Ba2Mg4CoPt (Pm)

Ba2Mg4CoPt was built from BaMg2Pt (Cmcm; itself a constructed crystal) by making a 1 + 1 superlattice of Pt and Co (001) planes (on the ordered crystal's own axes), then rearranging the Co and Pt atoms into a pattern of space group Pm.

Structure relaxed by r2SCAN in our DFT code. Also run on that structure: the hybrid HSE06 (our DFT code).

Computing times, on virtual CPUs of a shared AMD EPYC server
Method | k-points | One run
r2SCAN (our DFT code) | 4×4×4 | 5.2 min on 16 CPUs
r2SCAN (VASP) | 4×4×4 | not given
HSE06 (our DFT code) | 4×4×4 | 13 min on 16 CPUs
PBEsol+DMFT (w2dynamics) | 4×4×4 | not given
One run is the wall time to compute the 24-atom cell from scratch, at fixed geometry with those k-points, plus any analysis of its bands, orbitals and charges, which differs between methods. DMFT's k-points and times are for primitive cells, which can have fewer atoms, and one run covers its bands and all the iterations of its loop.

r2SCAN tends to overstate a metal's moments. HSE06 tends to make a metal's bands too wide and its moments too large, so a GGA is often nearer to measurement. The density of states is a broadened average over interpolated bands, and can be 20% or more from the value at the Fermi level itself. The spins were started parallel, and another order may lie lower.

Property | r2SCAN | HSE06
Formation energy (eV/atom) | −0.228 | n/a
Spin moment per atom (μB) | 0.18 | 0.21
Volume per atom (Å³) | 27.32 | n/a
Density of states within 0.4 eV of E_F (states/eV per atom) | 0.58 | 0.50

It has no band gap in r2SCAN. It has none in HSE06 either. SOGGA11 in the program VASP disagrees on the density of states within 0.4 eV of E_F, giving 0.88 states/eV per atom. PBEsol in our DFT code disagrees on the density of states within 0.4 eV of E_F, giving 0.76 states/eV per atom. Dynamical mean-field theory (PBEsol+DMFT in w2dynamics; U = 7.3 eV and J = 0.88 eV on Co d) describes the paramagnet at 600 K. Such results depend on U and J. The paramagnet is a Fermi liquid. It has a mass enhancement of 1.5 and unscreened d moments of up to 0.7 μB.

At 0 K, the machine-learned potential MACE-MPA-0 finds no imaginary vibration at the zone centre. In r2SCAN another ordering, of space group Amm2, lies 5 meV/atom lower.

The crystal is monoclinic, Pm (No. 6), with a = 8.861 Å, b = 8.386 Å, c = 8.880 Å, β = 96.4°. Its sites are Mg 2c (0.318, 0.315, 0.320), 2c (0.654, 0.309, 0.986), 2c (0.988, 0.312, 0.653), 2c (0.342, 0.185, 0.008), 2c (0.679, 0.181, 0.677), 2c (0.008, 0.189, 0.344); Ba 1b (0.043, 1/2, 0.048), 1b (0.378, 1/2, 0.708), 1b (0.714, 1/2, 0.379), 1a (0.620, 0, 0.284), 1a (0.949, 0, 0.949), 1a (0.283, 0, 0.620); Co 1b (0.437, 1/2, 0.099), 1b (0.766, 1/2, 0.770), 1a (0.226, 0, 0.228); Pt 1b (0.100, 1/2, 0.437), 1a (0.559, 0, 0.893), 1a (0.897, 0, 0.558).